Relaxed structures: amorphous Al71Si18Na11 oxide

A learned potential made each cell by melting and quenching, and DFT then relaxed it at 0 K.

A cell of the glass, with its volume free (Al28Na4O58Si7), relaxed in r2SCAN+rVV10:
97
Lattice="10.4069 0 0 0 10.4069 0 0 0 10.4069" pbc="T T T"
O 8.534 0.811 0.025
O 3.129 5.07 0.028
Al 5.969 8.963 0.087
O 4.494 8.1 0.195
O 5.441 0.199 0.711
O 4.354 2.612 0.82
Al 7.917 4.596 0.887
O 0.299 2.046 1.07
O 7.374 8.856 1.287
O 2.065 9.168 1.355
O 1.087 4.994 1.522
Al 8.273 10.403 1.524
Si 2.662 5.289 1.562
Al 3.635 8.234 1.678
O 9.909 7.591 1.793
Al 0.126 3.639 1.89
O 7.559 5.92 2.001
O 8.776 3.545 2.084
O 2.916 6.745 2.16
Al 8.233 7.515 2.151
O 9.917 10.19 2.202
O 7.176 1.115 2.34
Al 4.706 3.067 2.439
Al 0.622 8.752 2.419
Al 5.614 0.25 2.712
O 6.334 3.714 2.719
O 3.588 4.443 2.708
O 4.72 9.084 2.778
Al 0.194 1.262 2.999
O 4.386 1.481 3.249
Al 7.753 2.508 3.312
O 0.921 2.919 3.278
O 5.417 6.609 3.385
Al 6.681 5.344 3.496
O 7.676 7.848 3.812
O 1.491 0.482 3.923
O 1.298 8.216 3.958
Al 5.859 8.285 3.998
O 9.211 1.69 4.056
Al 4.095 5.644 4.11
O 6.398 10.054 4.249
Al 3.071 1.151 4.424
O 7.912 4.802 4.814
O 6.757 2.311 4.902
Al 1.269 3.351 4.956
O 5.377 4.775 5.01
O 0.611 4.98 5.045
O 9.799 9.698 4.978
O 2.87 6.157 5.122
Al 1.238 6.758 5.056
Al 8.714 8.359 5.176
O 2.815 2.622 5.295
Al 1.249 9.535 5.265
O 9.765 6.986 5.416
O 5.046 8.156 5.544
O 3.149 10.088 5.483
Al 6.77 0.671 5.642
Al 6.645 3.837 5.741
Al 9.391 5.31 5.666
Al 9.688 0.998 5.771
O 0.166 2.609 6.175
Si 4.438 9.43 6.3
O 1.519 8.013 6.473
O 7.604 8.513 6.492
O 5.352 0.308 6.639
O 8.192 0.86 6.618
O 0.68 0.109 6.816
Na 5.159 6.337 7.016
O 9.393 4.784 7.361
Na 3.305 1.947 7.474
O 6.862 3.928 7.476
Al 0.117 3.46 7.741
O 3.832 8.727 7.657
Si 2.478 7.869 7.774
Si 7.767 8.134 8.051
O 4.279 4.312 8.227
O 2.687 6.356 8.211
O 7.381 6.57 8.238
Al 0.199 9.562 8.19
O 1.685 3.926 8.369
O 9.314 8.474 8.493
Na 7.294 0.81 8.576
Al 8.062 4.997 8.632
Al 5.733 3.579 8.813
Si 2.902 4.866 8.837
O 9.764 2.467 8.919
O 5.4 1.882 8.994
O 1.622 8.631 8.956
O 6.755 9.028 8.96
O 0.509 0.213 9.648
O 3.222 0.672 9.742
O 6.773 4.281 9.989
Si 9.964 1.47 10.13
O 9.105 5.065 10.089
Na 0.142 6.683 10.239
Al 2.063 9.899 10.171
Si 4.591 1.341 10.288

A cell of the glass, with its volume free (Al29Na5O60Si7), relaxed in r2SCAN+rVV10:
101
Lattice="10.7592 0 0 0 10.7592 0 0 0 10.7592" pbc="T T T"
O 5.79 5.321 0.052
Al 2.471 2.756 0.261
Al 4.986 6.878 0.33
Si 0.502 0.123 0.414
Al 7.486 5.418 0.479
O 9.504 8.28 0.558
O 1.193 9.424 0.636
O 4.639 0.373 0.704
O 1.534 4.311 0.811
O 1.289 1.497 1.038
O 8.429 4.087 0.996
Si 7.787 2.6 1.179
O 9.926 0.121 1.328
O 6.24 2.781 1.46
O 7.413 6.842 1.504
Al 0.082 8.391 1.62
O 4.096 6.527 1.784
O 3.26 2.542 1.952
O 0.717 6.715 1.995
Al 0.846 4.976 2.249
Al 4.29 10.368 2.215
Al 4.94 2.45 2.482
O 4.981 8.825 2.537
O 8.569 2.148 2.57
Al 1.989 1.547 2.836
Al 9.593 0.692 2.932
O 10.467 3.994 3.01
O 2.699 10.651 2.981
Si 4.439 7.41 3.08
O 5.173 0.83 3.198
Al 7.42 6.771 3.215
O 0.586 8.721 3.299
O 2.053 5.22 3.512
Al 8.909 3.701 3.612
O 4.856 3.833 3.611
O 7.652 5.003 3.59
O 0.477 0.871 3.668
Al 1.493 7.115 3.658
O 5.687 6.579 3.886
O 3.162 7.638 4.022
O 8.689 10.539 4.022
Al 3.17 4.058 4.13
O 8.163 7.985 4.097
Al 1.372 10.061 4.076
Al 6.073 4.852 4.378
O 2.519 2.432 4.473
Si 5.567 0.467 4.787
Si 7.915 9.4 4.828
O 6.293 9.775 4.856
O 6.48 1.693 5.138
O 8.883 3.111 5.222
O 0.905 6.8 5.316
O 4.155 0.309 5.546
Na 0.272 2.611 5.612
O 3.525 4.98 5.633
O 1.659 9.517 5.677
O 6.287 4.196 5.992
Na 4.033 8.87 5.967
Al 3.091 1.596 6.079
Al 7.474 2.676 6.118
Al 1.995 5.722 6.205
O 8.378 9.327 6.359
Al 1.045 8.154 6.522
Al 4.676 4.177 6.756
O 1.646 1.271 6.995
O 4.088 2.629 7.012
O 1.114 4.426 6.95
O 8.279 6.415 7.201
O 2.496 7.122 7.235
Al 8.763 8.04 7.473
O 7.843 1.828 7.596
O 10.513 8.272 7.652
O 5.085 8.037 7.854
Na 9.264 0.014 8.028
O 4.597 5.185 8.176
Al 3.931 6.852 8.271
Si 0.594 4.371 8.484
Al 8.315 5.275 8.465
O 9.755 4.258 8.62
Al 1.595 1.391 8.691
O 7.01 4.094 8.912
O 7.884 8.785 8.93
Al 6.07 8.969 8.927
O 5.335 10.551 8.983
Al 7.243 2.338 9.1
O 1.197 3.027 9.264
O 1.209 5.645 9.291
O 0.37 0.448 9.576
O 5.507 2.275 9.625
Al 5.222 4.151 9.592
O 3.064 1.344 9.734
Na 0.472 7.831 9.665
Si 4.646 0.875 9.931
O 8.283 6.256 9.937
O 3.524 6.788 10.022
O 3.585 3.977 10.298
Al 2.495 5.36 10.445
O 6.078 8.146 10.525
O 8.116 1.833 10.552
Al 7.974 7.902 10.613
Na 10.219 3.059 10.743

A cell of the glass, with its volume free (Al29Na5O60Si7), relaxed in r2SCAN+rVV10:
101
Lattice="10.5433 0 0 0 10.5433 0 0 0 10.5433" pbc="T T T"
O 5.428 2.151 0.004
O 0.138 2.609 0.039
O 8.308 1.258 0.484
O 9.506 5.938 0.543
Si 7.775 10.243 0.46
Al 5.318 9.207 0.585
O 3.667 9.964 0.651
O 8.952 9.232 0.879
O 1.314 4.741 1.022
Al 0.743 6.593 1.046
O 6.988 5.321 1.233
O 2.592 7.314 1.233
Na 4.592 6.037 1.427
O 6.428 10.49 1.442
Al 6.031 1.719 1.576
O 10.299 0.653 1.712
Na 2.029 1.02 1.686
Al 8.396 6.386 1.944
Al 9.098 1.94 2.136
O 4.906 8.309 2.128
Al 3.1 8.882 2.07
Al 10.163 9.393 2.231
O 7.377 2.669 2.361
O 10.215 7.345 2.377
O 7.363 7.724 2.401
O 1.424 9.388 2.505
O 2.393 3.069 2.607
Si 1.15 4.093 2.582
O 5.024 4.266 2.629
O 10.223 3.351 2.734
Al 6.747 4.295 2.887
O 4.87 1.586 2.979
Al 3.99 3.107 3.306
Si 6.134 8.227 3.291
O 8.156 5.295 3.388
O 1.11 5.423 3.467
O 3.486 9.903 3.626
O 9.31 9.448 3.766
O 9.17 1.521 3.985
Al 0.164 6.804 4.046
O 6.279 9.668 3.99
Al 4.948 0.205 4.164
Al 1.905 9.625 4.35
O 5.607 7.176 4.406
Al 10.004 3.007 4.561
O 1.242 7.992 4.692
Si 9.652 0.11 4.75
O 0.705 0.179 4.973
O 1.106 3.005 4.955
O 6.475 4.106 4.961
O 3.748 3.329 5.075
Al 8.129 5.177 5.193
O 9.524 6.51 5.304
Na 7.33 1.877 5.357
O 5.188 0.894 5.747
O 8.984 3.745 5.68
Si 2.306 2.996 5.974
O 8.811 0.255 6.135
Al 5.134 3.965 6.076
Al 5.772 6.914 6.091
O 2.742 9.277 6.154
O 7.369 6.283 6.426
Al 1.313 8.265 6.429
O 4.645 5.606 6.56
O 2.595 1.608 6.693
Al 8.916 7.21 6.879
O 2.325 4.162 7.046
O 1.724 6.702 7.028
Al 4.255 1.393 7.1
O 10.275 8.609 7.059
O 5.291 8.137 7.32
Al 3.1 5.635 7.37
Al 3.859 9.162 7.471
Al 9.096 9.852 7.558
O 4.975 2.957 7.673
O 7.918 8.51 7.763
O 9.683 6.283 8.196
O 4.163 0.171 8.368
Al 0.949 6.235 8.566
Al 6.416 8.066 8.812
O 2.727 8.739 8.772
O 9.305 0.175 9.033
Na 7.48 2.064 9.06
O 2.857 5.93 9.063
O 0.498 4.584 9.152
O 7.875 4.188 9.513
Al 9.329 5.13 9.496
O 7.178 6.646 9.511
Al 4.522 3.259 9.553
Al 2.875 10.313 9.618
Na 9.364 8.032 9.679
O 5.237 4.813 9.846
O 2.788 3.141 9.897
O 6.758 9.494 9.91
O 1.378 0.358 10.036
O 0.95 7.293 9.977
Al 2.997 7.434 9.971
O 4.845 7.88 9.998
Si 1.305 3.646 10.222
Si 6.753 5.219 10.15
Al 10.307 0.873 10.366

A cell of the glass, with its volume free (Al28Na4O58Si7), relaxed in r2SCAN+rVV10:
97
Lattice="10.6509 0 0 0 10.6509 0 0 0 10.6509" pbc="T T T"
O 3.374 2.596 0
Na 5.628 0.473 0.136
Si 9.412 0.339 0.26
Si 6.745 7.167 0.257
O 7.804 3.791 0.733
O 0.765 7.636 0.826
Na 0.881 3.308 1.049
O 5.502 6.541 1.06
O 8.006 7.745 1.095
Al 2.36 8.403 1.332
O 3.078 4.853 1.463
O 9.97 5.26 1.637
O 9.623 0.042 1.817
Si 8.58 4.475 1.977
Al 0.144 6.684 2.244
O 3.741 8.28 2.444
O 1.795 9.74 2.374
Al 4.95 7.021 2.628
Al 8.024 7.175 2.718
Al 0.396 0.14 2.806
O 0.859 1.804 2.769
O 7.686 5.496 2.824
O 8.828 3.2 2.934
Si 2.84 5.169 3.015
O 1.594 6.269 3.127
O 6.466 7.731 3.301
O 9.625 7.676 3.375
Al 3.292 9.716 3.524
O 4.143 5.891 3.676
O 5.135 10.172 3.695
O 3.226 0.898 3.822
Al 2.06 2.203 3.892
O 2.532 3.869 3.917
O 6.404 1.81 4.187
Al 6.32 9.114 4.276
Si 9.123 3.377 4.493
O 0.04 10.261 4.489
Al 4.783 1.066 4.648
O 7.916 9.848 4.596
Al 9.571 8.953 4.741
O 10.456 4.172 4.81
Al 7.775 0.946 4.909
O 9.327 1.774 4.912
O 3.111 8.916 5.102
Na 2.412 6.797 5.281
O 7.841 3.938 5.405
O 4.448 2.7 5.476
Al 6.251 3.002 5.638
O 1.644 2.043 5.662
O 5.891 8.337 5.806
Al 0.038 1.224 6.03
O 9.124 8.036 6.204
O 4.941 0.133 6.311
Al 4.319 9.12 6.303
Al 2.926 3.128 6.385
O 7.188 1.54 6.464
Al 0.149 4.184 6.51
Al 7.369 8.14 6.744
O 1.847 4.605 6.895
O 6.008 4.077 7.072
O 9.561 5.264 7.078
O 10.331 10.602 7.131
O 10.3 2.649 7.219
Al 7.773 4.762 7.16
O 7.479 6.542 7.416
Al 6.274 0.48 7.491
Al 9.496 6.898 7.702
O 7.207 9.618 7.752
O 3.969 8.444 7.869
O 3.611 2.729 7.968
Al 5.328 3.081 8.39
O 0.518 6.703 8.583
Al 0.559 10.498 8.573
O 7.945 3.835 8.705
Al 1.619 5.267 8.697
Na 5.041 6.567 8.666
O 1.548 9.053 8.703
O 5.861 1.495 8.804
O 1.312 1.388 8.877
Al 10.577 2.594 8.983
O 9.176 8.076 9.038
Si 3.157 9.123 9.105
O 3.602 0.007 9.306
Al 3.002 1.651 9.274
O 3.214 5.363 9.345
Al 7.787 9.156 9.384
O 0.673 4.05 9.47
Al 0.23 8.098 9.769
O 5.55 4.064 9.901
O 6.317 8.324 9.872
Si 7.205 4.364 10.016
O 7.333 5.961 10.004
O 10.47 9.958 10.11
O 9.778 1.806 10.33
O 7.937 10.539 10.407
O 3.226 8.342 10.489
Al 3.772 4.295 10.619

A cell of the glass, with its volume free (Al28Na4O58Si7), relaxed in r2SCAN+rVV10:
97
Lattice="10.4687 0 0 0 10.4687 0 0 0 10.4687" pbc="T T T"
Al 9.977 2.494 0.025
O 4.192 7.296 0.047
O 4.165 1.136 0.298
O 3.398 3.806 0.445
Al 7.135 3.938 0.412
O 7.068 7.595 0.536
O 9.953 6.824 0.651
Si 7.715 9.149 0.78
O 10.446 0.901 0.853
O 5.871 2.761 0.947
O 6.805 10.451 1.005
Al 1.807 3.719 1.255
Al 1.169 6.728 1.44
Al 5.513 0.998 1.464
O 10.132 3.624 1.546
Al 8.36 6.752 1.499
O 7.496 5.127 1.623
Si 4.017 7.517 1.655
O 2.456 7.993 1.938
O 4.928 8.809 2.027
O 8.608 8.646 2.054
O 1.749 5.226 2.196
O 1.795 2.397 2.418
Al 0.709 0.802 2.508
O 4.451 6.217 2.458
O 2.298 0.185 2.995
O 4.813 0.701 3.058
Si 9.89 3.317 3.076
O 0.61 7.126 3.234
O 8.537 6.535 3.298
O 9.904 1.727 3.429
Al 7.541 5.094 3.376
O 0.163 9.623 3.434
Al 3.201 1.802 3.465
O 4.122 3.368 3.54
Al 9.545 8.059 3.517
Si 4.996 9.542 3.487
O 8.344 3.544 3.638
Al 2.005 8.988 3.558
Al 4.344 5.063 3.754
Al 1.303 5.641 3.977
O 0.278 4.159 4.181
O 6.413 9.301 4.165
O 3.738 8.946 4.312
O 6.114 5.323 4.391
Al 8.55 1.844 4.707
O 2.965 5.671 4.839
O 6.864 1.531 4.889
O 8.915 0.153 5.266
O 3.012 1.654 5.252
O 9.485 8.191 5.324
O 1.617 8.839 5.345
Al 0.01 9.738 5.316
Al 7.178 10.341 5.316
Na 5.164 2.677 5.569
O 0.656 5.847 5.819
Al 10.066 4.343 5.939
O 9.37 2.667 6.006
O 8.605 5.361 5.972
Al 6.821 5.597 6.011
Al 3.231 8.716 6.22
O 0.741 0.629 6.323
O 4.862 8.074 6.413
Al 2.261 5.993 6.501
Al 9.129 7.013 6.549
Si 2.369 1.007 6.562
O 7.238 7.195 6.735
O 6.142 4.31 6.879
O 6.812 9.867 6.932
O 3.211 10.245 7.148
Si 6.172 8.411 7.236
Al 10.396 1.965 7.291
O 2.589 7.449 7.451
O 0.15 3.803 7.598
O 2.032 2.101 7.739
O 2.581 4.992 7.942
O 9.739 6.94 8.163
Al 5.486 4.537 8.42
Al 1.663 3.646 8.492
O 4.741 6.089 8.539
Na 8.826 4.855 8.678
O 6.069 8.389 8.833
Na 7.228 0.582 8.855
O 9.937 1.314 8.861
O 4.919 2.982 8.94
Al 3.094 6.525 8.982
Al 0.203 7.465 9.516
Na 3.055 9.929 9.495
O 0.829 9.104 9.571
O 6.633 5.164 9.682
Al 5.842 6.929 9.767
Al 10.163 10.341 9.887
O 8.63 9.52 9.976
O 8.374 3.052 10.1
O 1.047 3.345 10.092
O 1.681 6.568 10.08
Si 4.445 2.712 10.451
